Relaxed structures: Cmc21 MoP2(010) on Imma Zn2SnO4(011) [spinel (111)]

4 cells of MoP2(010) on 2 of Zn2SnO4(011), with [10-1] along [100]; the film is strained by +4.8% and −3.3% in the plane and +0.0% along its normal. The learned potential PET-MAD placed the film on the substrate, for up to three pairs of terminations. DFT then relaxed up to 6 Å on each side of the interface, with the rest of the substrate held and the rest of the film rigid, and the same atoms of each slab alone.

The interface (24 Mo, 80 O, 48 P, 20 Sn and 40 Zn atoms), relaxed in r2SCAN+rVV10:
212
Lattice="5.9844 0 0 0 10.6713 0 0 0 56" pbc="T T F"
O 0.385 3.166 7.286
O 3.375 8.499 7.29
O 3.368 1.16 7.421
O 0.375 6.496 7.424
Zn 1.829 2.198 8.08
Zn 4.825 7.536 8.076
Zn 4.784 2.167 8.462
Sn 0.211 4.777 8.487
Zn 1.789 7.5 8.467
Sn 3.202 10.115 8.486
O 1.658 0.525 9.512
O 3.006 3.026 9.549
O 4.651 5.859 9.51
O 0.009 8.362 9.551
O 4.524 0.464 9.731
O 1.532 5.799 9.733
O 5.816 3.26 9.758
O 2.813 8.6 9.759
Zn 3.155 4.82 10.39
Zn 0.162 10.155 10.39
Sn 3.001 1.45 10.867
Sn 0.007 6.785 10.867
Zn -0.001 3.353 11.639
Zn 2.991 8.686 11.641
O 1.611 2.333 12.184
O 4.368 2.323 12.211
O 5.977 5.226 12.203
O 1.374 7.657 12.209
O 4.604 7.669 12.186
O 2.985 10.561 12.203
O 3.014 4.961 12.348
O 0.022 10.297 12.348
Zn 1.496 0.585 13.454
Zn 4.488 0.585 13.454
Sn 2.992 3.253 13.454
Zn 1.496 5.92 13.454
Zn 4.488 5.92 13.454
Sn 0 8.588 13.454
O 2.992 1.537 14.559
O 0 6.873 14.559
O 0 1.331 14.707
O 1.593 4.168 14.715
O 4.391 4.168 14.715
O 2.992 6.667 14.707
O 1.399 9.504 14.715
O 4.585 9.504 14.715
Zn 0 3.172 15.433
Zn 2.992 8.508 15.433
Sn 2.992 5.075 15.984
Sn 0 10.41 15.984
Zn 2.992 1.641 16.535
Zn 0 6.977 16.535
O 1.399 0.645 17.252
O 4.585 0.645 17.252
O 2.992 3.482 17.26
O 1.593 5.981 17.252
O 4.391 5.981 17.252
O 0 8.818 17.26
O 0 3.276 17.409
O 2.992 8.612 17.409
Sn 0 1.561 18.514
Zn 1.496 4.229 18.514
Zn 4.488 4.229 18.514
Sn 2.992 6.897 18.514
Zn 1.496 9.565 18.514
Zn 4.488 9.565 18.514
O 2.992 5.181 19.619
O 0 10.517 19.619
O 1.399 2.477 19.776
O 4.585 2.477 19.776
O 0 4.975 19.768
O 1.593 7.812 19.776
O 4.391 7.812 19.776
O 2.992 10.311 19.768
Zn 2.992 1.48 20.493
Zn 0 6.816 20.493
Sn 0 3.383 21.044
Sn 2.992 8.719 21.044
Zn 2.992 5.286 21.595
Zn 0 10.621 21.595
O 0 1.791 22.321
O 1.399 4.289 22.313
O 4.585 4.289 22.313
O 2.992 7.126 22.321
O 1.593 9.625 22.313
O 4.391 9.625 22.313
O 2.992 1.585 22.469
O 0 6.921 22.469
Zn 1.496 2.537 23.574
Zn 4.488 2.537 23.574
Sn 0 5.205 23.574
Zn 1.496 7.873 23.574
Zn 4.488 7.873 23.574
Sn 2.992 10.541 23.574
O 0 3.49 24.68
O 2.992 8.825 24.68
O 1.593 0.785 24.836
O 4.391 0.785 24.836
O 2.992 3.284 24.828
O 1.399 6.121 24.836
O 4.585 6.121 24.836
O 0 8.619 24.828
Zn 2.992 5.125 25.553
Zn 0 10.46 25.553
Sn 2.992 1.692 26.105
Sn 0 7.027 26.105
Zn 0 3.594 26.656
Zn 2.992 8.93 26.656
O 2.992 0.095 27.372
O 1.595 2.605 27.369
O 4.397 2.603 27.367
O 0 5.43 27.372
O 1.404 7.939 27.368
O 4.587 7.941 27.369
O 3.007 5.253 27.528
O 0.014 10.588 27.528
Zn 4.511 0.823 28.621
Sn 2.998 3.534 28.611
Zn 1.519 6.158 28.621
Sn 0.005 8.87 28.611
Zn 1.477 0.833 28.65
Zn 4.469 6.168 28.65
O 2.994 1.764 29.614
O 0.001 7.099 29.614
O 1.619 4.411 29.894
O 4.378 4.389 29.94
O 1.386 9.725 29.94
O 4.611 9.747 29.894
O 5.983 1.55 29.983
O 2.991 6.885 29.982
Zn 0.043 3.425 30.649
Zn 3.035 8.76 30.649
Sn 2.979 5.277 31.296
Sn 5.972 10.613 31.296
Zn 3.346 1.943 31.441
Zn 0.354 7.279 31.441
O 4.431 0.718 32.344
O 2.932 3.534 32.346
O 1.438 6.054 32.344
O 5.924 8.869 32.346
P 0.066 3.54 33.103
P 3.058 8.875 33.103
P 1.523 0.851 33.214
P 4.516 6.186 33.214
Mo 3.666 0.298 34.309
Mo 2.166 2.996 34.303
Mo 0.673 5.634 34.309
Mo 5.159 8.331 34.303
P 4.662 2.689 34.582
P 1.669 8.025 34.582
P 0.141 0.009 34.669
P 3.133 5.345 34.669
P 2.42 1.358 36.115
P 0.92 4.016 36.118
P 5.412 6.694 36.115
P 3.912 9.351 36.118
Mo 5.934 1.674 36.41
Mo 4.447 4.332 36.409
Mo 2.942 7.01 36.41
Mo 1.455 9.667 36.409
P 3.806 2.202 37.574
P 2.314 4.867 37.578
P 0.814 7.538 37.574
P 5.306 10.203 37.578
P 0.82 2.216 38.715
P 5.309 4.883 38.715
P 3.812 7.551 38.715
P 2.316 10.219 38.715
Mo 2.953 1.667 39.877
Mo 1.457 4.334 39.877
Mo 5.945 7.002 39.877
Mo 4.449 9.67 39.877
P 5.406 1.336 40.145
P 3.91 4.003 40.145
P 2.414 6.671 40.145
P 0.918 9.339 40.145
P 3.163 0.002 41.718
P 1.667 2.669 41.718
P 0.171 5.337 41.718
P 4.659 8.005 41.718
Mo 0.71 0.337 41.984
Mo 5.199 3.005 41.984
Mo 3.702 5.673 41.984
Mo 2.206 8.34 41.984
P 4.562 0.882 43.146
P 3.066 3.55 43.146
P 1.57 6.217 43.146
P 0.074 8.885 43.146
P 1.594 0.896 44.287
P 0.097 3.564 44.287
P 4.586 6.231 44.287
P 3.09 8.899 44.287
Mo 3.701 0.348 45.458
Mo 2.205 3.016 45.458
Mo 0.709 5.684 45.458
Mo 5.197 8.352 45.458
P 0.175 0.03 45.686
P 4.663 2.697 45.686
P 3.167 5.365 45.686
P 1.671 8.033 45.686
P 2.419 1.358 47.373
Mo 5.942 1.679 47.426
P 0.923 4.026 47.373
Mo 4.446 4.347 47.426
P 5.411 6.693 47.373
Mo 2.95 7.014 47.426
P 3.915 9.361 47.373
Mo 1.454 9.682 47.426
P 3.908 2.281 48.73
P 2.412 4.949 48.73
P 0.916 7.617 48.73
P 5.404 10.285 48.73

The strained slab of Cmc21 MoP2(010) alone (24 Mo and 48 P atoms), relaxed in r2SCAN+rVV10:
72
Lattice="5.9844 0 0 0 10.6713 0 0 0 28.8" pbc="T T F"
P 1.673 0.94 6.666
P 0.177 3.608 6.666
P 4.666 6.276 6.666
P 3.17 8.944 6.666
Mo 3.702 0.331 7.875
Mo 2.206 2.999 7.875
Mo 0.71 5.667 7.875
Mo 5.198 8.335 7.875
P 0.18 0.017 8.021
P 4.669 2.684 8.021
P 3.173 5.352 8.021
P 1.677 8.02 8.021
P 2.435 1.363 9.647
P 0.939 4.031 9.647
P 5.427 6.698 9.647
P 3.931 9.366 9.647
Mo 5.964 1.68 9.86
Mo 4.468 4.348 9.86
Mo 2.972 7.016 9.86
Mo 1.476 9.684 9.86
P 3.849 2.223 11.051
P 2.353 4.89 11.051
P 0.857 7.558 11.051
P 5.346 10.226 11.051
P 0.838 2.223 12.182
P 5.327 4.891 12.182
P 3.831 7.559 12.182
P 2.334 10.227 12.182
Mo 2.971 1.674 13.344
Mo 1.475 4.342 13.344
Mo 5.963 7.01 13.344
Mo 4.467 9.678 13.344
P 5.424 1.343 13.613
P 3.928 4.011 13.613
P 2.432 6.679 13.613
P 0.936 9.347 13.613
P 3.181 0.009 15.185
P 1.685 2.677 15.185
P 0.189 5.345 15.185
P 4.677 8.013 15.185
Mo 0.728 0.345 15.452
Mo 5.217 3.013 15.452
Mo 3.72 5.68 15.452
Mo 2.224 8.348 15.452
P 4.58 0.89 16.613
P 3.084 3.558 16.613
P 1.588 6.225 16.613
P 0.092 8.893 16.613
P 1.612 0.904 17.755
P 0.116 3.572 17.755
P 4.604 6.239 17.755
P 3.108 8.907 17.755
Mo 3.719 0.356 18.925
Mo 2.223 3.024 18.925
Mo 0.727 5.692 18.925
Mo 5.215 8.36 18.925
P 0.193 0.037 19.154
P 4.682 2.705 19.154
P 3.185 5.373 19.154
P 1.689 8.041 19.154
P 2.437 1.366 20.84
P 0.941 4.034 20.84
P 5.429 6.701 20.84
P 3.933 9.369 20.84
Mo 5.96 1.687 20.893
Mo 4.464 4.354 20.893
Mo 2.968 7.022 20.893
Mo 1.472 9.69 20.893
P 3.926 2.289 22.197
P 2.43 4.957 22.197
P 0.934 7.625 22.197
P 5.422 10.293 22.197

The interface (24 Mo, 80 O, 48 P, 20 Sn and 40 Zn atoms), relaxed in r2SCAN+rVV10:
212
Lattice="5.9844 0 0 0 10.6713 0 0 0 56" pbc="T T F"
O 5.638 3.156 7.232
O 2.613 8.488 7.252
O 2.659 1.161 7.379
O 5.6 6.487 7.37
Zn 1.146 7.531 8.002
Zn 4.21 2.187 8.08
Zn 1.227 2.18 8.4
Sn 5.777 4.772 8.438
Zn 4.189 7.495 8.415
Sn 2.795 10.119 8.438
O 4.338 0.532 9.479
O 2.949 3.024 9.495
O 1.332 5.837 9.463
O 0.009 8.357 9.498
O 1.465 0.47 9.677
O 0.108 3.233 9.708
O 4.453 5.805 9.681
O 3.205 8.623 9.718
Zn 2.838 4.819 10.345
Zn 5.829 10.152 10.339
Sn 2.984 1.45 10.822
Sn 0.001 6.785 10.815
Zn 5.981 3.354 11.591
Zn 2.993 8.69 11.597
O 4.37 2.333 12.142
O 1.383 7.667 12.139
O 1.613 2.323 12.159
O 0.008 5.227 12.156
O 4.613 7.655 12.158
O 2.994 10.564 12.16
O 2.97 4.962 12.303
O 5.96 10.295 12.3
Zn 1.496 0.585 13.407
Zn 4.488 0.585 13.407
Sn 2.992 3.253 13.407
Zn 1.496 5.92 13.407
Zn 4.488 5.92 13.407
Sn 0 8.588 13.407
O 2.992 1.537 14.512
O 0 6.873 14.512
O 0 1.331 14.66
O 1.593 4.168 14.669
O 4.391 4.168 14.669
O 2.992 6.667 14.66
O 1.399 9.504 14.669
O 4.585 9.504 14.669
Zn 0 3.172 15.386
Zn 2.992 8.508 15.386
Sn 2.992 5.075 15.937
Sn 0 10.41 15.937
Zn 2.992 1.641 16.488
Zn 0 6.977 16.488
O 1.399 0.645 17.206
O 4.585 0.645 17.206
O 2.992 3.482 17.214
O 1.593 5.981 17.206
O 4.391 5.981 17.206
O 0 8.818 17.214
O 0 3.276 17.362
O 2.992 8.612 17.362
Sn 0 1.561 18.467
Zn 1.496 4.229 18.467
Zn 4.488 4.229 18.467
Sn 2.992 6.897 18.467
Zn 1.496 9.565 18.467
Zn 4.488 9.565 18.467
O 2.992 5.181 19.573
O 0 10.517 19.573
O 1.399 2.477 19.729
O 4.585 2.477 19.729
O 0 4.975 19.721
O 1.593 7.812 19.729
O 4.391 7.812 19.729
O 2.992 10.311 19.721
Zn 2.992 1.48 20.446
Zn 0 6.816 20.446
Sn 0 3.383 20.997
Sn 2.992 8.719 20.997
Zn 2.992 5.286 21.548
Zn 0 10.621 21.548
O 0 1.791 22.274
O 1.399 4.289 22.266
O 4.585 4.289 22.266
O 2.992 7.126 22.274
O 1.593 9.625 22.266
O 4.391 9.625 22.266
O 2.992 1.585 22.422
O 0 6.921 22.422
Zn 1.496 2.537 23.528
Zn 4.488 2.537 23.528
Sn 0 5.205 23.528
Zn 1.496 7.873 23.528
Zn 4.488 7.873 23.528
Sn 2.992 10.541 23.528
O 0 3.49 24.633
O 2.992 8.825 24.633
O 1.593 0.785 24.789
O 4.391 0.785 24.789
O 2.992 3.284 24.781
O 1.399 6.121 24.789
O 4.585 6.121 24.789
O 0 8.619 24.781
Zn 2.992 5.125 25.507
Zn 0 10.46 25.507
Sn 2.992 1.692 26.058
Sn 0 7.027 26.058
Zn 0 3.594 26.609
Zn 2.992 8.93 26.609
O 2.985 0.092 27.329
O 1.586 2.609 27.304
O 4.388 2.61 27.329
O 5.978 5.428 27.329
O 1.396 7.946 27.329
O 4.578 7.944 27.304
O 2.971 5.244 27.477
O 5.964 10.579 27.477
Zn 1.45 0.824 28.553
Zn 4.503 0.811 28.628
Sn 2.979 3.541 28.568
Zn 1.511 6.147 28.628
Zn 4.442 6.16 28.553
Sn 5.971 8.877 28.568
O 2.973 1.758 29.516
O 5.965 7.093 29.516
O 0.032 1.45 29.905
O 1.581 4.327 29.903
O 4.353 4.355 29.933
O 3.024 6.786 29.905
O 1.361 9.691 29.933
O 4.573 9.663 29.903
Zn 5.927 3.329 30.57
Zn 2.935 8.665 30.57
Zn 2.556 1.908 31.301
Zn 5.548 7.244 31.301
Sn 2.995 5.245 31.367
Sn 0.002 10.58 31.367
O 4.337 1.546 31.943
O 1.344 6.882 31.943
O 1.241 1.331 32.402
O 4.234 6.666 32.402
P 0.108 3.935 33.133
P 3.1 9.271 33.133
P 4.555 1.35 33.48
P 1.563 6.685 33.48
Mo 2.202 4.559 34.347
Mo 5.195 9.894 34.347
Mo 0.701 1.878 34.41
Mo 3.693 7.213 34.41
P 4.667 4.809 34.573
P 1.675 10.145 34.573
P 3.103 2.268 34.701
P 0.111 7.604 34.701
P 5.439 0.845 36.195
P 0.931 3.519 36.183
P 2.447 6.18 36.195
P 3.923 8.855 36.183
Mo 2.978 0.522 36.44
Mo 5.97 5.858 36.44
Mo 4.46 3.211 36.455
Mo 1.468 8.547 36.455
P 2.34 2.663 37.63
P 3.852 5.334 37.631
P 5.332 7.999 37.63
P 0.859 10.669 37.631
P 5.33 2.658 38.759
P 0.841 5.325 38.759
P 2.337 7.993 38.759
P 3.833 10.661 38.759
Mo 5.966 0.539 39.922
Mo 1.478 3.207 39.922
Mo 2.974 5.874 39.922
Mo 4.47 8.542 39.922
P 2.435 0.87 40.19
P 3.931 3.538 40.19
P 5.427 6.205 40.19
P 0.939 8.873 40.19
P 0.192 2.204 41.763
P 1.688 4.872 41.763
P 3.184 7.539 41.763
P 4.68 10.207 41.763
Mo 3.723 1.868 42.029
Mo 5.219 4.536 42.029
Mo 0.731 7.204 42.029
Mo 2.227 9.872 42.029
P 1.591 1.323 43.191
P 3.087 3.991 43.191
P 4.583 6.659 43.191
P 0.095 9.327 43.191
P 4.607 1.309 44.332
P 0.118 3.977 44.332
P 1.615 6.645 44.332
P 3.111 9.313 44.332
Mo 0.73 1.857 45.502
Mo 2.226 4.525 45.502
Mo 3.722 7.192 45.502
Mo 5.218 9.86 45.502
P 3.188 2.176 45.731
P 4.684 4.843 45.731
P 0.196 7.511 45.731
P 1.692 10.179 45.731
P 5.432 0.848 47.418
P 0.944 3.515 47.418
P 2.44 6.183 47.418
P 3.936 8.851 47.418
Mo 2.971 0.526 47.47
Mo 4.467 3.194 47.47
Mo 5.963 5.862 47.47
Mo 1.475 8.53 47.47
P 2.433 2.592 48.774
P 3.929 5.26 48.774
P 5.425 7.927 48.774
P 0.937 10.595 48.774

The interface (24 Mo, 80 O, 48 P, 20 Sn and 40 Zn atoms), relaxed in r2SCAN+rVV10:
212
Lattice="5.9844 0 0 0 10.6713 0 0 0 56" pbc="T T F"
O 1.141 1.829 7.242
O 4.209 2.967 7.24
O 1.849 7.165 7.24
O 4.768 8.301 7.242
Zn 2.827 1.986 7.938
Zn 0.166 7.317 7.936
Sn 5.843 2.857 8.264
Sn 3.134 8.191 8.264
Zn 2.961 4.968 9.235
Zn 0.034 10.305 9.236
O 1.291 4.007 9.471
O 1.703 9.341 9.471
O 4.59 4.036 9.702
O 4.386 9.373 9.702
O 5.865 1.467 9.774
O 3.105 6.803 9.774
O 2.933 1.401 9.853
O 0.055 6.736 9.853
Zn 1.426 2.261 10.935
Sn 0.003 4.966 10.857
Zn 1.562 7.598 10.935
Sn 2.99 10.302 10.856
Zn 4.45 2.323 10.967
Zn 4.523 7.658 10.967
O 0.018 3.263 12.012
O 2.971 8.599 12.011
O 1.583 0.518 12.155
O 4.378 0.527 12.179
O 2.961 3.04 12.178
O 1.408 5.852 12.156
O 4.598 5.862 12.18
O 0.026 8.376 12.179
Zn 2.992 4.864 12.887
Zn 0 10.199 12.887
Sn 2.992 1.431 13.438
Sn 0 6.766 13.438
Zn 0 3.333 13.989
Zn 2.992 8.669 13.989
O 1.593 2.337 14.707
O 4.391 2.337 14.707
O 0 5.174 14.715
O 1.399 7.672 14.707
O 4.585 7.672 14.707
O 2.992 10.51 14.715
O 2.992 4.968 14.863
O 0 10.304 14.863
Zn 1.496 0.585 15.969
Zn 4.488 0.585 15.969
Sn 2.992 3.253 15.969
Zn 1.496 5.92 15.969
Zn 4.488 5.92 15.969
Sn 0 8.588 15.969
O 2.992 1.537 17.074
O 0 6.873 17.074
O 0 1.331 17.222
O 1.593 4.168 17.23
O 4.391 4.168 17.23
O 2.992 6.667 17.222
O 1.399 9.504 17.23
O 4.585 9.504 17.23
Zn 0 3.172 17.948
Zn 2.992 8.508 17.948
Sn 2.992 5.075 18.499
Sn 0 10.41 18.499
Zn 2.992 1.641 19.05
Zn 0 6.977 19.05
O 1.399 0.645 19.767
O 4.585 0.645 19.767
O 2.992 3.482 19.776
O 1.593 5.981 19.767
O 4.391 5.981 19.767
O 0 8.818 19.776
O 0 3.276 19.924
O 2.992 8.612 19.924
Sn 0 1.561 21.029
Zn 1.496 4.229 21.029
Zn 4.488 4.229 21.029
Sn 2.992 6.897 21.029
Zn 1.496 9.565 21.029
Zn 4.488 9.565 21.029
O 2.992 5.181 22.134
O 0 10.517 22.134
O 1.399 2.477 22.291
O 4.585 2.477 22.291
O 0 4.975 22.283
O 1.593 7.812 22.291
O 4.391 7.812 22.291
O 2.992 10.311 22.283
Zn 2.992 1.48 23.008
Zn 0 6.816 23.008
Sn 0 3.383 23.559
Sn 2.992 8.719 23.559
Zn 2.992 5.286 24.11
Zn 0 10.621 24.11
O 0 1.791 24.836
O 1.399 4.289 24.828
O 4.585 4.289 24.828
O 2.992 7.126 24.836
O 1.593 9.625 24.828
O 4.391 9.625 24.828
O 2.992 1.585 24.984
O 0 6.921 24.984
Zn 1.496 2.537 26.09
Zn 4.488 2.537 26.09
Sn 0 5.205 26.09
Zn 1.496 7.873 26.09
Zn 4.488 7.873 26.09
Sn 2.992 10.541 26.09
O 5.981 3.482 27.18
O 2.989 8.817 27.18
O 2.99 3.295 27.319
O 5.982 8.63 27.319
O 1.597 0.787 27.355
O 4.393 0.802 27.35
O 1.4 6.138 27.351
O 4.59 6.123 27.355
Zn 2.986 5.116 28.057
Zn 5.978 10.451 28.057
Sn 2.99 1.73 28.613
Sn 5.982 7.066 28.613
Zn 5.939 3.489 29.148
Zn 2.946 8.824 29.148
O 3.08 0.026 29.795
O 0.088 5.361 29.795
O 1.553 2.506 29.857
O 4.303 2.631 29.935
O 4.544 7.841 29.857
O 1.312 7.965 29.935
O 2.979 5.103 30.049
O 5.971 10.439 30.049
Zn 1.621 0.452 31.002
Zn 4.603 0.913 30.966
Zn 4.614 5.787 31.002
Zn 1.611 6.248 30.966
Sn 2.656 3.439 31.368
Sn 5.648 8.775 31.367
O 0.243 1.6 31.959
O 3.236 6.935 31.959
O 3.177 1.541 32.213
O 0.185 6.877 32.212
P 5.118 4.438 33.181
P 2.126 9.773 33.181
P 0.565 1.821 33.45
P 3.557 7.157 33.45
Mo 2.714 1.202 34.365
Mo 1.264 3.895 34.369
Mo 5.706 6.538 34.365
Mo 4.257 9.231 34.369
P 3.705 3.575 34.6
P 0.712 8.911 34.6
P 5.125 0.874 34.693
P 2.133 6.209 34.693
P 1.479 2.258 36.184
P 5.953 4.925 36.175
P 4.471 7.593 36.183
P 2.961 10.261 36.175
Mo 4.993 2.575 36.456
Mo 3.502 5.238 36.455
Mo 2.001 7.91 36.456
Mo 0.51 10.573 36.455
P 4.368 0.434 37.628
P 2.876 3.11 37.628
P 1.375 5.77 37.628
P 5.868 8.445 37.628
P 1.37 0.449 38.759
P 5.858 3.117 38.759
P 4.362 5.785 38.759
P 2.866 8.453 38.759
Mo 2.007 2.568 39.921
Mo 0.511 5.236 39.921
Mo 4.999 7.904 39.921
Mo 3.503 10.571 39.921
P 4.46 2.237 40.19
P 2.964 4.905 40.19
P 1.468 7.573 40.19
P 5.956 10.24 40.19
P 2.217 0.903 41.762
P 0.721 3.571 41.762
P 5.209 6.238 41.762
P 3.713 8.906 41.762
Mo 5.748 1.238 42.029
Mo 4.252 3.906 42.029
Mo 2.756 6.574 42.029
Mo 1.26 9.242 42.029
P 3.616 1.783 43.19
P 2.12 4.451 43.19
P 0.624 7.119 43.19
P 5.112 9.787 43.19
P 0.647 1.797 44.332
P 5.136 4.465 44.332
P 3.639 7.133 44.332
P 2.143 9.801 44.332
Mo 2.755 1.25 45.502
Mo 1.259 3.918 45.502
Mo 5.747 6.585 45.502
Mo 4.251 9.253 45.502
P 5.213 0.931 45.731
P 3.717 3.599 45.731
P 2.221 6.267 45.731
P 0.725 8.934 45.731
P 1.473 2.259 47.417
P 5.961 4.927 47.417
P 4.465 7.595 47.417
P 2.969 10.263 47.417
Mo 4.996 2.58 47.47
Mo 3.5 5.248 47.47
Mo 2.004 7.916 47.47
Mo 0.507 10.584 47.47
P 4.458 0.515 48.774
P 2.962 3.183 48.774
P 1.466 5.851 48.774
P 5.954 8.518 48.774
